Relaxed structures: Fd-3m PrPt2(111) on P42/mnm TaO2(100)

1 cell of PrPt2(111) on 2 of TaO2(100), with [1-10] along [001]; the film is strained by +4.0% and +3.9% in the plane and −3.2% along its normal. The learned potential PET-MAD placed the film on the substrate, for up to three pairs of terminations. DFT then relaxed up to 6 Å on each side of the interface, with the rest of the substrate held and the rest of the film rigid, and the same atoms of each slab alone.

The interface (20 O, 6 Pr, 12 Pt and 10 Ta atoms), relaxed in r2SCAN+rVV10:
48
Lattice="-5.7068 0 0 -2.8534 -4.948 0 0 0 38.4" pbc="T T F"
O -7.13 -4.563 7.022
O -4.277 -4.563 7.022
Ta -5.702 -0.053 8.258
Ta -2.848 -0.053 8.258
O -4.277 -1.332 8.951
O -1.424 -1.332 8.951
O -5.711 -3.665 9.609
O -2.858 -3.665 9.609
Ta -7.134 -2.494 10.635
Ta -4.281 -2.494 10.635
O -5.711 -1.332 11.604
O -2.858 -1.332 11.604
O -7.136 -3.845 12.056
O -4.283 -3.845 12.056
Ta -2.853 0 13.101
Ta 0 0 13.101
O -1.458 -1.157 14.036
O -4.251 -1.154 14.084
O -5.659 -3.656 14.54
O -2.849 -3.603 14.571
Ta -6.956 -2.425 15.542
Ta -4.375 -2.475 15.591
O -2.846 -1.304 16.352
O -5.665 -1.28 16.624
O -7.22 -3.605 17.096
O -4.22 -3.705 17.244
Ta -2.9 -0.028 17.718
Ta -2.685 -4.602 18.367
O -4.112 -1.115 18.886
O -1.489 -0.791 18.908
Pr -5.685 -2.331 20.107
Pt -2.713 -3.744 20.683
Pr -2.838 -0.677 21.014
Pt -5.628 -0.618 22.731
Pt -4.212 -3.076 22.821
Pt -7.009 -3.081 22.892
Pr -2.739 -0.572 24.438
Pt -5.561 -2.153 24.987
Pr -2.732 -3.847 25.444
Pt -5.586 -3.848 27.117
Pt -4.152 -1.376 27.119
Pt -1.305 -1.378 27.114
Pr -2.732 -3.844 28.791
Pt -2.727 -0.552 29.251
Pr -5.585 -2.188 30.505
Pt -7.045 -4.642 31.334
Pt -4.114 -4.642 31.336
Pt -2.728 -2.241 31.34

The strained slab of Fd-3m PrPt2(111) alone (6 Pr and 12 Pt atoms), relaxed in r2SCAN+rVV10:
18
Lattice="-5.7068 0 0 -2.8534 -4.948 0 0 0 25.6" pbc="T T F"
Pr -5.779 -2.283 7.216
Pt -2.767 -3.829 7.654
Pr -2.947 -0.644 8.398
Pt -4.351 -3.1 9.811
Pt -5.778 -0.624 9.807
Pt -7.178 -3.083 9.918
Pr -2.888 -0.597 11.641
Pt -5.703 -2.227 12.041
Pr -2.872 -3.885 12.528
Pt -5.725 -3.886 14.201
Pt -4.292 -1.415 14.204
Pt -1.445 -1.417 14.198
Pr -2.871 -3.882 15.875
Pt -2.866 -0.591 16.335
Pr -5.725 -2.227 17.588
Pt -7.185 -4.68 18.418
Pt -4.253 -4.68 18.42
Pt -2.868 -2.28 18.424

The interface (20 O, 6 Pr, 12 Pt and 10 Ta atoms), relaxed in r2SCAN+rVV10:
48
Lattice="-5.7068 0 0 -2.8534 -4.948 0 0 0 40.32" pbc="T T F"
O -7.13 -4.563 7.125
O -4.277 -4.563 7.125
Ta -5.702 -0.053 8.361
Ta -2.848 -0.053 8.361
O -4.277 -1.332 9.054
O -1.424 -1.332 9.054
O -5.711 -3.665 9.711
O -2.858 -3.665 9.711
Ta -7.134 -2.494 10.738
Ta -4.281 -2.494 10.738
O -5.711 -1.332 11.707
O -2.858 -1.332 11.707
O -7.136 -3.845 12.158
O -4.283 -3.845 12.158
Ta -2.853 0 13.203
Ta 0 0 13.203
O -4.276 -1.114 14.157
O -1.434 -1.114 14.157
O -5.711 -3.513 14.456
O -2.857 -3.581 14.696
Ta -6.997 -2.466 15.714
Ta -4.422 -2.467 15.713
O -2.856 -1.174 16.42
O -5.709 -1.211 16.58
O -7.297 -3.482 17.45
O -4.123 -3.482 17.45
Ta -5.71 -4.673 17.564
Ta -2.857 -4.421 18.765
O -4.109 -0.531 18.938
O -1.601 -0.534 18.938
Pt -2.857 -3.602 21.018
Pr -2.857 -0.57 21.008
Pt -7.095 -2.754 23.094
Pt -4.302 -2.738 23.105
Pt -5.706 -0.296 23.104
Pr -2.85 -0.277 24.58
Pt -5.714 -1.905 25.242
Pr -2.851 -3.558 25.697
Pt -5.72 -3.562 27.373
Pt -4.286 -1.091 27.376
Pt -1.439 -1.093 27.37
Pr -2.869 -3.558 29.063
Pt -2.859 -0.265 29.563
Pr -5.722 -1.904 29.939
Pt -7.175 -4.385 31.719
Pt -4.269 -4.357 31.723
Pt -2.848 -1.941 31.723
Pr -5.74 -1.885 33.133

The strained slab of Fd-3m PrPt2(111) alone (6 Pr and 12 Pt atoms), relaxed in r2SCAN+rVV10:
18
Lattice="-5.7068 0 0 -2.8534 -4.948 0 0 0 25.6" pbc="T T F"
Pt -2.899 -3.586 6.74
Pr -2.597 -0.196 7.11
Pt -4.27 -2.757 8.897
Pt -7.15 -2.734 8.876
Pt -5.672 -0.256 8.898
Pr -2.866 -0.27 10.46
Pt -5.703 -1.922 10.996
Pr -2.861 -3.566 11.507
Pt -5.706 -3.567 13.156
Pt -4.273 -1.096 13.158
Pt -1.425 -1.098 13.153
Pr -2.855 -3.563 14.845
Pt -2.846 -0.27 15.346
Pr -5.709 -1.909 15.722
Pt -7.162 -4.389 17.502
Pt -4.256 -4.362 17.505
Pt -2.834 -1.946 17.505
Pr -5.727 -1.89 18.915

The interface (20 O, 6 Pr, 12 Pt and 10 Ta atoms), relaxed in r2SCAN+rVV10:
48
Lattice="-5.7068 0 0 -2.8534 -4.948 0 0 0 40.32" pbc="T T F"
O -7.13 -4.563 6.866
O -4.277 -4.563 6.866
Ta -5.702 -0.053 8.102
Ta -2.848 -0.053 8.102
O -4.277 -1.332 8.795
O -1.424 -1.332 8.795
O -5.711 -3.665 9.453
O -2.858 -3.665 9.453
Ta -7.134 -2.494 10.479
Ta -4.281 -2.494 10.479
O -5.711 -1.332 11.448
O -2.858 -1.332 11.448
O -7.136 -3.845 11.899
O -4.283 -3.845 11.899
Ta -2.853 0 12.945
Ta 0 0 12.945
O -4.241 -1.158 13.949
O -1.475 -1.121 13.971
O -5.73 -3.67 14.424
O -2.856 -3.615 14.498
Ta -4.401 -2.464 15.4
Ta -7.03 -2.444 15.389
O -2.875 -1.312 16.379
O -5.708 -1.246 16.506
O -4.242 -3.642 17.087
O -7.202 -3.512 17.122
Ta -5.782 -4.9 17.646
Ta -8.48 -4.865 17.846
O -1.483 -0.501 18.984
O -4.205 -0.351 19.168
Pr -2.718 -0.942 20.966
Pt -7.047 -3.519 22.574
Pt -4.253 -3.549 22.557
Pt -5.615 -1.122 22.609
Pr -2.804 -1.071 24.236
Pt -2.802 -4.347 24.677
Pr -5.668 -2.728 25.198
Pt -2.811 -2.727 26.858
Pt -4.231 -0.25 26.86
Pt -1.384 -0.248 26.855
Pr -5.657 -2.735 28.52
Pt -2.805 -1.083 29.021
Pr -2.806 -4.38 29.556
Pt -1.39 -1.94 31.15
Pt -5.628 -4.392 31.196
Pt -4.232 -1.899 31.154
Pr -2.828 -4.768 33.001
Pt -5.653 -2.636 33.329

The strained slab of Fd-3m PrPt2(111) alone (6 Pr and 12 Pt atoms), relaxed in r2SCAN+rVV10:
18
Lattice="-5.7068 0 0 -2.8534 -4.948 0 0 0 25.6" pbc="T T F"
Pr -2.943 -1.255 6.754
Pt -7.122 -3.727 8.161
Pt -4.327 -3.66 8.191
Pt -5.809 -1.263 8.172
Pr -2.842 -1.217 9.91
Pt -2.841 -4.525 10.305
Pr -5.702 -2.873 10.82
Pt -2.849 -2.88 12.496
Pt -4.269 -0.403 12.498
Pt -1.422 -0.401 12.492
Pr -5.695 -2.889 14.158
Pt -2.844 -1.237 14.658
Pr -2.844 -4.533 15.194
Pt -5.666 -4.546 16.833
Pt -4.27 -2.053 16.792
Pt -1.428 -2.093 16.787
Pr -2.866 -4.922 18.639
Pt -5.691 -2.79 18.966
